Relaxed structures from a DFT study of the reaction Si-CH3 + NH3 → Si-NH2 + CH4 of one molecule with one Si-CH3 bond in organosilicate glass (SiCOH) with two methyl groups to three Si (modelled as Si27C18O45H54)

They can include metastable forms, forms that only their symmetry keeps from distorting, and reference structures, such as a clean host or a free molecule. Many lattices were held, and may come from another functional. Learned potentials proposed many of the starting structures, and made any amorphous part.

A cell of the film with the gas or its products, at a minimum along the reaction's path (18 C, 57 H, 1 N, 45 O and 27 Si atoms), relaxed in r2SCAN+rVV10:
148
Lattice="12.579 0.0609 0.2249 0.062 11.8359 0.0011 0.2299 -0.0009 12.4264" pbc="T T T"
H 7.636 8.381 0.167
O 3.253 10.742 0.151
Si 4.319 0.042 0.324
C 11.326 2.679 0.328
C 6.692 8.921 0.298
Si 2.571 9.283 0.317
O 0.959 9.478 0.34
H 10.293 2.32 0.374
O 8.069 11.458 0.422
O 12.163 11.811 0.447
H 2.789 4.304 0.504
H 8.82 5.862 0.65
H 6.017 8.29 0.883
O 3.64 1.34 1.018
Si 2.162 2.007 1.056
H 5.906 6.272 1.089
C 10.799 9.431 1.151
Si 12.344 10.41 1.226
Si 6.969 10.519 1.167
H 11.626 2.944 1.348
H 5.318 4.617 1.278
H 10.463 6.135 1.256
O 5.571 11.355 1.288
C 2.314 3.808 1.355
H 9.935 10.054 1.394
H 1.335 4.269 1.52
H 9.683 4.564 1.49
C 9.509 5.644 1.474
H 4.233 5.98 1.586
C 5.261 5.63 1.694
H 10.826 8.573 1.829
C 3.077 8.505 1.907
H 2.598 7.529 2.038
H 4.156 8.377 2.019
O 1.267 1.324 2.226
H 2.93 3.983 2.241
H 8.967 1.813 2.54
O 0.179 10.77 2.539
H 2.735 9.145 2.729
O 7.528 10.254 2.677
O 8.411 7.771 2.996
Si 8.808 6.197 3.077
Si 0.416 0.377 3.207
O 7.465 5.332 3.425
Si 5.845 5.557 3.432
C 8.798 1.635 3.608
H 8.405 0.619 3.698
Si 8.155 9.201 3.731
O 11.607 1.188 3.801
H 2.456 5.429 3.805
H 10.446 10.127 3.803
H 8.029 2.342 3.94
H 0.708 5.235 4.055
O 5.131 4.314 4.194
O 9.877 5.982 4.293
O 5.52 6.896 4.322
Si 10.355 1.905 4.54
C 9.682 9.836 4.529
O 1.277 0.129 4.561
O 10.684 3.504 4.641
C 1.664 5.405 4.558
O 7.024 8.966 4.903
H 1.626 6.393 5.029
H 4.59 1.434 5.088
H 10.106 9.052 5.167
H 9.48 10.701 5.169
H 6.306 1.811 5.309
O 1.745 2.614 5.252
Si 10.135 4.83 5.401
Si 6.281 7.666 5.531
C 5.302 1.978 5.714
Si 5.004 3.78 5.734
Si 1.475 1.123 5.822
Si 1.995 4.124 5.835
O 10.24 1.353 6.084
H 7.046 10.413 6.061
O 8.761 4.473 6.192
O 7.43 6.73 6.183
O 3.545 4.196 6.338
H 7.29 0.146 6.482
O 11.256 5.349 6.455
H 5.818 11.413 6.495
H 0.59 8.273 6.57
O 2.707 0.642 6.74
O 0.147 1.079 6.727
H 5.263 1.579 6.73
O 6.135 4.486 6.664
O 5.248 8.108 6.676
H 12.02 9.678 6.723
N 6.784 11.164 6.704
Si 7.53 5.27 6.912
O 0.997 4.327 7.113
O 4.009 10.27 7.309
Si 11.231 1.57 7.358
C 12.41 8.88 7.365
H 8.531 9.275 7.412
H 9.341 10.836 7.517
H 11.586 8.191 7.577
Si 11.995 4.566 7.697
O 11.252 3.117 7.822
Si 3.005 11.388 7.916
Si 4.796 8.999 7.951
C 8.76 10.108 8.089
O 1.614 10.705 8.304
O 10.715 0.617 8.546
H 4.455 3.087 8.694
C 7.824 5.487 8.712
Si 0.541 9.55 8.671
O 6.048 9.52 8.817
Si 7.134 10.774 8.768
O 6.216 0.4 8.863
H 8.632 6.207 8.88
O 3.807 8.135 8.877
H 9.4 9.728 8.891
O 3.592 0.242 9.21
H 8.092 4.545 9.201
H 2.335 5.462 9.207
H 6.924 5.883 9.196
C 11.822 5.452 9.291
H 12.295 6.438 9.28
H 10.769 5.569 9.564
O 1.265 8.414 9.584
C 4.771 2.753 9.688
Si 4.972 0.925 9.765
O 11.955 10.353 9.754
Si 11.32 11.828 9.948
H 8.063 2.092 9.983
H 5.681 3.297 9.955
Si 2.702 7.767 10.015
H 12.307 4.86 10.075
C 2.596 5.939 10.157
H 3.977 3.042 10.387
O 7.646 10.871 10.38
O 12.359 1.051 10.514
H 3.57 5.547 10.469
H 1.857 5.642 10.908
C 8.089 1.845 11.05
O 10.103 11.676 10.977
Si 8.452 0.044 11.282
O 5.15 0.449 11.313
O 3.176 8.385 11.443
H 7.131 2.128 11.491
H 8.868 2.459 11.512
H 6.483 9.08 11.734
Si 12.649 1.351 12.088
O 1.634 1.712 12.059
H 11.577 3.587 12.145
H 10.895 9.063 12.554

A cell of the film with the gas or its products, at a minimum along the reaction's path (18 C, 57 H, 1 N, 45 O and 27 Si atoms), relaxed in r2SCAN+rVV10:
148
Lattice="12.579 0.0609 0.2249 0.062 11.8359 0.0011 0.2299 -0.0009 12.4264" pbc="T T T"
O 0.97 10.038 0.089
H 2.735 4.213 0.317
Si 2.461 9.405 0.25
Si 4.419 0.062 0.414
O 3.528 10.606 0.392
H 7.25 8.21 0.509
O 8.239 11.142 0.501
O 11.756 0.238 0.617
H 8.854 5.924 0.639
C 6.416 8.916 0.584
H 11.425 3.13 1.006
O 3.626 1.314 1.069
Si 2.135 1.949 1.053
H 5.765 6.343 1.078
C 10.939 9.362 1.101
C 2.256 3.773 1.197
H 5.641 8.473 1.214
Si 12.273 10.614 1.178
H 1.272 4.233 1.327
H 5.26 4.66 1.284
H 10.494 6.086 1.285
Si 6.988 10.504 1.316
O 5.769 11.589 1.347
H 9.989 9.772 1.447
H 9.609 4.566 1.483
C 9.507 5.655 1.476
H 4.129 5.969 1.64
H 1.957 7.406 1.604
C 5.177 5.669 1.704
H 11.197 8.491 1.713
C 2.515 8.337 1.753
H 3.538 8.077 2.039
H 2.864 4.02 2.072
O 1.265 1.382 2.3
H 8.95 1.783 2.547
O 0.158 10.829 2.509
H 2.064 8.866 2.6
O 7.524 10.286 2.84
O 8.444 7.811 2.998
Si 8.796 6.226 3.069
Si 0.382 0.413 3.233
O 7.432 5.385 3.388
Si 5.813 5.604 3.424
C 8.765 1.648 3.62
H 8.362 0.639 3.743
O 11.569 1.207 3.829
H 2.4 5.363 3.763
Si 8.211 9.197 3.819
H 10.508 10.097 3.827
H 7.998 2.372 3.918
H 0.655 5.131 4
O 5.118 4.351 4.186
O 9.831 5.999 4.31
O 5.51 6.947 4.319
C 1.6 5.349 4.508
O 1.207 0.119 4.599
Si 10.317 1.931 4.555
O 10.659 3.528 4.631
C 9.763 9.819 4.577
H 4.429 1.428 4.94
H 1.527 6.354 4.936
O 7.126 8.911 5.016
H 6.163 1.704 5.17
H 10.198 9.038 5.211
H 9.583 10.693 5.212
O 1.601 2.604 5.326
Si 10.096 4.839 5.404
C 5.17 1.915 5.579
Si 6.267 7.653 5.57
Si 4.951 3.727 5.684
Si 1.935 4.122 5.837
Si 1.385 1.099 5.875
O 10.195 1.401 6.107
H 7.099 10.423 6.121
O 8.727 4.443 6.185
O 3.5 4.162 6.295
O 7.317 6.64 6.262
H 1.249 8.655 6.343
H 12.531 9.907 6.405
O 11.213 5.369 6.455
H 7.369 0.141 6.587
H 5.1 1.488 6.582
H 5.885 11.436 6.564
O 6.103 4.33 6.662
O 5.21 8.163 6.66
O 2.638 0.641 6.764
C 0.328 9.029 6.805
N 6.843 11.165 6.777
Si 7.468 5.163 6.934
O 12.647 1.05 7.026
H 12.168 8.281 7.011
O 0.979 4.414 7.13
Si 11.173 1.592 7.394
O 4.043 10.352 7.358
H 8.515 9.212 7.461
H 9.382 10.734 7.628
Si 11.97 4.615 7.702
O 11.273 3.143 7.829
Si 4.78 9.031 7.956
Si 3.071 11.487 7.985
C 8.772 10.009 8.171
Si 0.656 9.6 8.524
O 10.598 0.704 8.607
O 1.765 10.781 8.583
C 7.766 5.319 8.738
H 5.129 3.234 8.8
O 3.76 8.148 8.828
H 8.572 6.036 8.926
O 6.03 9.498 8.853
Si 7.168 10.705 8.862
O 6.365 0.384 8.975
H 9.39 9.573 8.959
O 3.733 0.478 9.144
H 8.043 4.359 9.186
H 6.868 5.688 9.244
H 12.177 6.54 9.22
H 2.362 5.453 9.306
C 11.761 5.53 9.273
O 1.188 8.357 9.435
O 11.897 10.295 9.41
H 10.705 5.598 9.55
Si 5.124 0.991 9.826
C 5.102 2.832 9.817
Si 11.293 11.72 9.867
Si 2.637 7.814 9.958
H 12.282 5 10.076
C 2.585 5.998 10.229
H 8.337 2.052 10.343
H 4.169 3.172 10.28
H 5.938 3.267 10.372
O 12.379 0.836 10.514
O 7.629 10.708 10.493
H 3.558 5.654 10.598
O 10.142 11.408 10.932
H 1.829 5.736 10.977
C 8.216 1.628 11.346
O 3.044 8.572 11.332
O 5.135 0.439 11.355
Si 8.592 11.642 11.38
H 7.218 1.872 11.716
H 10.774 3.053 11.894
Si 12.596 1.364 12.037
H 8.937 2.11 12.015
H 12.37 3.805 11.965
H 6.239 9.07 12.006
O 1.614 1.486 12.1
C 11.764 2.979 12.351
H 11.027 9.035 12.492

A cell of the film with the gas or its products, at a minimum along the reaction's path (18 C, 57 H, 1 N, 45 O and 27 Si atoms), relaxed in r2SCAN+rVV10:
148
Lattice="12.579 0.0609 0.2249 0.062 11.8359 0.0011 0.2299 -0.0009 12.4264" pbc="T T T"
C 11.253 2.574 0.234
O 7.977 11.457 0.24
Si 4.173 0.079 0.311
H 10.266 2.112 0.325
O 3.079 10.796 0.3
H 2.796 4.419 0.423
Si 2.515 9.275 0.397
H 5.76 8.41 0.519
O 0.894 9.347 0.455
H 8.873 5.831 0.713
Si 2.095 2.136 0.947
O 3.56 1.428 0.966
C 10.695 9.585 0.986
Si 6.874 10.552 1.036
H 5.984 6.424 1.137
Si 12.306 10.445 1.112
H 11.571 2.883 1.236
H 5.47 4.733 1.214
H 9.869 10.262 1.216
O 5.504 11.427 1.184
C 2.296 3.929 1.265
H 10.486 6.219 1.333
H 1.331 4.419 1.427
H 4.306 6.026 1.534
H 9.785 4.623 1.633
C 9.555 5.69 1.559
C 5.343 5.72 1.675
H 10.646 8.725 1.66
H 4.184 8.409 2.049
C 3.098 8.483 1.952
O 1.124 1.467 2.062
H 2.671 7.482 2.071
H 2.912 4.073 2.157
H 8.916 2.052 2.452
O 7.422 10.263 2.543
O 12.595 10.99 2.634
H 2.736 9.09 2.791
O 8.345 7.837 2.972
Si 0.304 0.522 3.075
Si 8.795 6.283 3.124
Si 5.852 5.593 3.435
C 8.728 1.828 3.509
O 7.477 5.381 3.481
H 8.34 0.807 3.56
O 11.522 1.35 3.727
Si 8.053 9.282 3.675
H 10.355 10.192 3.688
H 2.482 5.476 3.768
H 7.95 2.517 3.854
O 5.113 4.316 4.113
H 0.759 5.575 4.194
O 5.499 6.918 4.335
O 1.215 0.248 4.389
O 9.845 6.153 4.371
C 9.58 9.973 4.427
Si 10.272 2.068 4.47
O 10.619 3.659 4.613
C 1.775 5.552 4.598
H 4.653 1.383 4.893
O 6.964 9.045 4.885
H 9.389 10.888 4.995
O 1.618 2.728 5.12
H 1.964 6.507 5.1
H 9.981 9.232 5.129
H 6.362 1.731 5.194
Si 10.124 4.968 5.44
Si 6.232 7.743 5.529
C 5.345 1.9 5.565
Si 5.02 3.7 5.632
Si 1.385 1.223 5.669
Si 2.008 4.172 5.789
O 10.137 1.489 6.004
O 3.561 4.082 6.271
O 8.78 4.614 6.274
O 7.334 6.801 6.26
O 6.136 4.449 6.542
O 11.296 5.433 6.463
H 7.646 10.687 6.482
O 2.618 0.766 6.596
H 5.279 1.433 6.55
H 0.604 8.176 6.581
O 5.149 8.198 6.63
H 11.882 9.425 6.686
O 12.632 1.181 6.79
Si 7.452 5.309 6.923
H 8.502 0.127 7.093
O 1.031 4.368 7.089
O 3.968 10.435 7.201
Si 11.168 1.642 7.256
N 7.897 11.23 7.299
C 12.375 8.722 7.367
H 11.648 7.957 7.641
Si 12.03 4.608 7.681
Si 2.866 11.482 7.748
O 11.259 3.169 7.77
Si 4.772 9.189 7.846
O 1.478 10.724 7.985
H 9.45 7.616 8.152
O 10.636 0.667 8.428
H 9.491 9.342 8.571
Si 0.487 9.586 8.569
O 6.091 9.759 8.588
Si 6.937 11.152 8.674
O 5.868 0.599 8.812
H 4.262 3.246 8.799
C 7.554 5.349 8.758
O 3.862 8.41 8.918
H 2.402 5.69 9.047
C 9.304 8.34 8.957
O 3.278 0.313 9.136
H 7.434 4.33 9.142
H 8.498 5.75 9.13
H 6.741 5.958 9.17
C 11.869 5.436 9.309
H 12.349 6.418 9.339
H 8.275 8.28 9.315
H 10.817 5.556 9.583
O 1.303 8.611 9.586
O 11.908 10.433 9.629
Si 11.241 0.081 9.822
Si 4.609 1.019 9.757
C 4.375 2.838 9.81
H 9.996 8.13 9.776
H 8.164 2.322 10.021
C 2.657 6.115 10.023
Si 2.736 7.949 9.999
H 12.347 4.807 10.068
O 7.783 11.114 10.057
O 12.372 1.141 10.333
H 5.209 3.357 10.294
H 3.635 5.715 10.313
H 3.456 3.066 10.36
H 1.922 5.76 10.753
O 10.131 11.842 10.927
C 8.011 1.965 11.045
Si 8.472 0.184 11.173
O 4.895 0.386 11.229
H 6.961 2.116 11.309
O 3.175 8.473 11.476
H 6.531 9.238 11.481
H 8.616 2.589 11.71
Si 12.678 1.374 11.922
O 1.622 1.865 11.913
H 11.38 3.473 12.043
H 10.787 9.229 12.385
H 7.706 8.382 12.494
C 6.801 9.001 12.516
O 12.59 11.747 12.589

A cell of the film after the reaction, with the volatile product taken out (17 C, 53 H, 1 N, 45 O and 27 Si atoms), relaxed in r2SCAN+rVV10:
143
Lattice="12.579 0.0609 0.2249 0.062 11.8359 0.0011 0.2299 -0.0009 12.4264" pbc="T T T"
O 0.818 9.631 0.127
O 11.979 0.139 0.236
H 7.337 8.369 0.156
O 8.03 11.383 0.183
Si 4.18 0.064 0.337
H 2.782 4.428 0.314
C 6.448 9 0.264
Si 2.407 9.327 0.255
H 8.96 6.114 0.589
O 3.167 10.725 0.565
O 3.562 1.461 0.876
Si 2.087 2.142 0.866
H 5.721 8.459 0.877
H 5.926 6.196 1.01
C 10.678 9.6 1.021
Si 12.222 10.578 1.03
C 2.226 3.949 1.125
Si 6.893 10.604 1.052
H 11.498 3.033 1.151
H 1.233 4.408 1.184
H 5.432 4.51 1.246
H 10.583 6.402 1.235
O 5.592 11.582 1.164
H 9.831 10.207 1.343
H 9.827 4.814 1.421
C 9.634 5.891 1.423
H 2.253 7.172 1.438
C 5.339 5.526 1.647
H 4.292 5.822 1.574
C 2.685 8.157 1.649
H 10.764 8.733 1.682
H 3.742 8.024 1.891
O 1.154 1.501 2.022
H 2.746 4.146 2.066
H 8.945 2.072 2.364
H 2.193 8.551 2.546
O 7.484 10.375 2.55
O 12.668 10.993 2.556
Si 0.343 0.528 3.012
Si 8.886 6.383 3.028
O 8.394 7.929 2.973
O 7.599 5.425 3.341
C 8.759 1.847 3.421
Si 5.967 5.551 3.372
H 8.377 0.823 3.469
O 11.546 1.335 3.641
Si 8.072 9.366 3.677
H 7.977 2.529 3.769
H 2.732 5.523 3.792
H 10.389 10.2 3.768
H 0.975 5.497 4.066
O 5.349 4.304 4.206
O 9.963 6.201 4.247
O 5.576 6.934 4.162
O 1.252 0.261 4.325
Si 10.309 2.09 4.369
O 10.674 3.681 4.466
C 9.577 10.039 4.483
C 1.951 5.537 4.558
O 6.913 9.121 4.818
H 4.914 1.415 5.035
H 9.396 10.982 5.004
O 1.822 2.711 5.085
H 2.03 6.498 5.079
H 9.92 9.311 5.227
Si 10.228 5.001 5.302
Si 6.256 7.751 5.391
H 6.594 1.779 5.465
Si 1.475 1.22 5.607
C 5.549 1.949 5.748
Si 5.204 3.747 5.742
Si 2.166 4.164 5.762
O 10.195 1.545 5.914
O 7.429 6.854 6.059
O 8.885 4.681 6.155
O 3.704 4.111 6.299
O 11.432 5.425 6.307
O 2.667 0.671 6.541
O 0.127 1.195 6.484
O 5.144 8.065 6.511
H 7.633 10.708 6.456
H 5.405 1.503 6.734
O 6.275 4.54 6.682
H 11.576 9.468 6.717
H 12.59 8.024 6.824
Si 7.616 5.436 6.852
O 1.13 4.349 7.019
O 3.954 10.289 7.094
Si 11.229 1.689 7.159
H 8.684 11.718 7.303
C 11.985 8.723 7.409
N 7.93 11.045 7.364
Si 12.122 4.628 7.567
Si 2.826 11.313 7.628
O 11.317 3.209 7.697
Si 4.733 9.027 7.738
O 1.41 10.562 7.72
H 11.143 8.17 7.834
O 10.691 0.684 8.305
Si 0.381 9.548 8.462
O 6.038 9.557 8.535
C 7.926 5.75 8.636
H 4.069 2.965 8.665
O 3.777 8.219 8.745
Si 6.883 10.945 8.676
O 5.767 0.357 8.789
H 8.709 6.505 8.764
O 3.17 0.047 9.085
H 7.019 6.13 9.118
H 8.236 4.838 9.157
C 11.937 5.516 9.16
H 12.447 6.482 9.173
H 2.358 5.585 9.312
H 10.88 5.674 9.394
O 1.224 8.534 9.414
O 11.951 10.499 9.607
Si 11.227 0.127 9.738
Si 4.49 0.79 9.703
C 4.247 2.61 9.687
H 7.811 2.183 9.916
Si 2.669 7.958 9.905
H 12.368 4.898 9.954
H 5.111 3.15 10.085
O 7.71 10.927 10.07
C 2.579 6.15 10.224
O 12.312 1.207 10.294
H 3.364 2.87 10.28
H 3.545 5.799 10.605
O 10.055 11.871 10.764
C 7.814 1.84 10.957
H 1.813 5.911 10.969
Si 8.408 0.098 11.094
O 4.761 0.2 11.194
H 6.797 1.936 11.349
O 3.143 8.743 11.25
H 8.454 2.516 11.534
H 6.247 9.148 11.694
Si 12.59 1.498 11.875
O 1.591 1.796 11.86
H 11.718 3.816 11.985
H 10.479 2.62 12.394
H 10.699 9.244 12.432
C 11.537 2.872 12.509

A cell of the film after the gas was taken out (18 C, 54 H, 45 O and 27 Si atoms), relaxed in r2SCAN+rVV10:
144
Lattice="12.579 0.0609 0.2249 0.062 11.8359 0.0011 0.2299 -0.0009 12.4264" pbc="T T T"
H 7.514 8.332 0.137
H 10.313 2.228 0.282
C 11.339 2.609 0.295
C 6.596 8.912 0.282
O 8.072 11.361 0.302
O 12.311 11.748 0.286
Si 2.527 9.176 0.433
O 0.911 9.334 0.403
H 2.872 4.342 0.517
Si 4.289 11.796 0.469
O 3.168 10.654 0.636
H 9.005 5.861 0.741
H 5.904 8.306 0.874
O 3.635 1.354 1.045
Si 2.167 2.053 1.026
C 10.74 9.519 1.095
Si 6.968 10.499 1.139
H 6.051 6.126 1.178
Si 12.341 10.399 1.173
H 11.597 2.834 1.336
C 2.332 3.851 1.332
O 5.623 11.412 1.288
H 1.347 4.321 1.429
H 5.567 4.433 1.366
H 10.627 6.221 1.357
H 9.913 10.182 1.359
H 9.914 4.623 1.623
C 9.694 5.694 1.577
H 4.402 5.728 1.675
H 2.561 7.094 1.736
C 5.447 5.44 1.781
H 10.728 8.654 1.764
C 2.973 8.102 1.857
H 4.048 8.02 2.03
O 1.207 1.387 2.145
H 2.882 4.015 2.262
H 8.965 1.942 2.534
O 0.138 10.822 2.472
O 7.562 10.24 2.629
H 2.53 8.531 2.764
O 8.461 7.787 3.048
Si 0.396 0.421 3.143
Si 8.949 6.243 3.164
O 7.659 5.301 3.519
Si 6.028 5.434 3.523
C 8.807 1.737 3.599
H 8.424 0.716 3.679
O 11.6 1.234 3.763
Si 8.149 9.228 3.755
H 10.457 10.094 3.801
H 2.796 5.442 3.941
H 8.036 2.429 3.954
H 1.037 5.407 4.206
O 5.387 4.173 4.321
O 5.623 6.795 4.344
O 10.023 6.098 4.391
O 1.306 0.164 4.457
Si 10.376 1.989 4.514
C 9.674 9.889 4.535
O 10.738 3.582 4.604
C 2.012 5.445 4.702
O 6.992 8.984 4.89
H 9.49 10.802 5.106
H 4.976 1.306 5.178
O 1.884 2.613 5.217
H 2.084 6.401 5.233
H 10.058 9.131 5.229
Si 10.294 4.899 5.447
Si 6.338 7.648 5.53
H 6.653 1.68 5.605
Si 1.545 1.119 5.739
C 5.609 1.846 5.889
Si 5.257 3.642 5.866
Si 2.225 4.065 5.898
O 10.288 1.447 6.058
O 7.516 6.762 6.207
O 8.956 4.576 6.308
O 3.764 4.008 6.436
H 7.345 11.044 6.424
O 11.497 5.324 6.453
O 0.212 1.094 6.637
O 2.747 0.566 6.657
O 5.26 8.008 6.67
O 6.335 4.449 6.785
H 5.462 1.406 6.878
H 11.652 9.357 6.883
Si 7.679 5.334 6.987
H 12.699 7.936 6.959
O 1.194 4.25 7.158
H 8.384 0.285 7.303
Si 11.31 1.583 7.309
O 4.061 10.219 7.274
H 8.749 10.381 7.277
C 7.963 11.142 7.322
C 12.086 8.614 7.562
Si 12.188 4.526 7.713
O 11.389 3.106 7.844
Si 2.909 11.234 7.773
Si 4.838 8.951 7.907
O 1.506 10.459 7.864
H 11.265 8.032 7.991
O 10.785 0.58 8.459
Si 0.481 9.447 8.612
O 6.127 9.486 8.731
H 4.13 2.926 8.828
C 7.951 5.631 8.78
Si 6.934 10.91 8.815
O 5.819 0.316 8.938
H 8.787 6.321 8.935
O 3.876 8.128 8.9
H 7.06 6.087 9.226
O 3.286 11.844 9.223
H 8.164 4.701 9.317
C 12.004 5.405 9.311
H 12.523 6.366 9.337
H 2.436 5.485 9.399
H 10.946 5.569 9.541
O 1.325 8.44 9.572
C 4.311 2.566 9.848
O 12.048 10.397 9.752
Si 4.54 0.745 9.853
Si 11.392 11.865 9.888
H 7.98 2.089 9.958
H 12.424 4.775 10.103
Si 2.765 7.841 10.052
H 5.183 3.095 10.242
O 7.816 10.862 10.18
C 2.667 6.025 10.322
O 12.418 1.114 10.428
H 3.434 2.832 10.447
H 3.634 5.66 10.686
O 10.167 11.766 10.928
C 7.958 1.787 11.011
H 1.906 5.772 11.068
Si 8.572 11.872 11.209
O 4.827 0.142 11.333
H 6.938 1.918 11.384
O 3.236 8.581 11.423
H 8.608 2.468 11.571
H 6.376 9.082 11.724
Si 12.717 1.348 12.015
O 1.687 1.763 11.999
H 11.59 3.543 12.153
H 10.802 9.168 12.497

A cell of the film with the gas or its products, at a minimum along the reaction's path (18 C, 57 H, 1 N, 45 O and 27 Si atoms), relaxed in r2SCAN+rVV10:
148
Lattice="12.1381 -0.1756 0.0355 -0.1779 12.2876 0.3125 0.0369 0.3095 12.2571" pbc="T T T"
O 0.996 7.112 0.23
O 11.484 0.492 0.269
H 8.62 1.744 0.327
C 9.457 2.446 0.253
Si 0.121 11.645 0.472
H 10.72 4.984 0.563
H 3.458 9.649 0.558
C 3.996 10.605 0.559
O 1.593 12.093 0.897
O 6.976 4.479 0.975
H 4.995 10.44 0.978
O 3.956 1.034 1.211
Si 10.644 9.083 1.234
Si 5.394 1.747 1.278
H 9.723 2.762 1.26
H 12.046 4.118 1.341
O 4.413 6.729 1.298
C 11.372 4.973 1.441
H 8.488 10.206 1.434
O 11.638 10.36 1.511
Si 3.064 11.859 1.529
O 6.539 0.65 1.616
Si 0.168 6.718 1.572
H 8.333 8.462 1.685
O 11.288 7.766 1.917
C 8.963 9.335 1.893
H 11.09 1.068 2.26
H 10.742 4.824 2.324
O 5.418 2.922 2.404
Si 6.507 4.146 2.521
O 1.188 6.56 2.823
Si 4.899 6.742 2.834
O 8.661 0.05 2.991
H 8.965 9.492 2.975
H 10.281 2.217 3.137
O 5.828 8.043 3.085
O 6.448 10.584 3.06
O 2.882 11.43 3.08
N 10.832 1.363 3.206
O 5.766 5.427 3.172
Si 6.883 12.138 3.247
H 8.298 2.682 3.3
H 8.746 4.404 3.486
O 2.115 8.95 3.457
C 7.933 3.676 3.574
H 1.699 1.182 3.703
H 11.682 1.592 3.721
O 3.612 6.778 3.813
H 1.594 2.953 3.894
Si 2.108 7.377 3.861
Si 5.876 9.381 3.986
H -0.136 11.758 4.027
Si 2.879 10.213 4.134
O 6.311 0.439 4.244
H 10.96 10.165 4.203
C 1.97 2.026 4.346
H 3.064 2.084 4.329
H 10.835 5.933 4.428
O 4.388 9.758 4.482
H 7.635 3.627 4.626
C 11.138 11.173 4.591
Si 9.551 12.166 4.582
H 10.664 7.655 4.794
C 10.812 6.666 5.24
O 6.785 9.163 5.295
O 9.484 1.109 5.362
O 1.535 7.231 5.354
O 8.682 10.95 5.384
O 2.171 10.666 5.506
H 11.421 11.04 5.644
Si 5.867 0.309 5.812
H 9.941 6.446 5.868
Si 1.369 1.841 6.082
H 5.608 2.703 6.138
O 11.889 1.717 6.158
Si 0.221 6.775 6.198
O 4.101 12.294 6.196
Si 7.575 10.228 6.276
H 9.8 3.988 6.454
Si 10.341 1.603 6.641
H 7.23 2.177 6.636
C 6.17 1.915 6.653
O 0.49 5.247 6.69
Si 2.753 11.567 6.747
O 1.845 0.442 6.758
O 6.487 11.345 6.806
H 3.655 5.558 6.866
O 1.974 3.061 6.967
C 9.789 3.249 7.261
H 8.98 8.536 7.272
O 0.104 7.765 7.481
Si 1.592 4.49 7.625
H 5.825 1.886 7.692
H 8.786 3.232 7.697
C 8.258 9.255 7.674
O 10.189 0.457 7.792
C 3.134 5.48 7.826
H 10.489 3.592 8.031
H 3.775 9.744 8.019
H 2.922 6.495 8.178
H 7.468 8.696 8.187
C 3.051 10.537 8.235
H 8.779 9.875 8.407
H 3.815 5.011 8.545
H 2.121 10.071 8.574
O 0.823 4.217 9.038
H 9.577 6.96 9.036
Si 11.937 7.672 9.103
H 3.444 11.144 9.057
H 7.144 11.985 9.208
Si 9.676 0.274 9.315
H 7.501 1.42 9.252
H 10.664 5.598 9.393
C 7.855 0.421 9.521
H 6.655 4.392 9.456
O 11.722 9.25 9.456
C 10.474 6.66 9.588
O 1.125 7.329 9.85
H 3.455 2.9 9.981
H 2.228 1.626 10.083
O 9.935 11.076 10.129
O 10.438 1.413 10.19
H 7.999 3.54 10.229
C 7.314 4.384 10.332
H 7.903 5.307 10.306
H 6.223 7.827 10.291
C 2.586 2.553 10.55
H 7.579 0.243 10.568
Si 1.256 3.815 10.554
H 10.265 6.787 10.656
Si 11.154 10.161 10.65
Si 1.795 6.789 11.209
O 3.335 7.274 11.201
O 0.168 11.324 11.225
O 1.721 5.179 11.314
O 12.063 3.115 11.357
C 6.095 7.922 11.375
Si 10.91 2.014 11.614
H 2.921 2.322 11.563
O 4.99 5.287 11.633
H 5.914 8.977 11.601
Si 6.268 4.297 11.845
H 4.144 11.234 11.775
H 7.038 7.635 11.854
O 10.627 9.206 11.858
H 9.154 3.655 11.993
Si 4.707 6.864 11.957
O 5.759 2.761 12.102
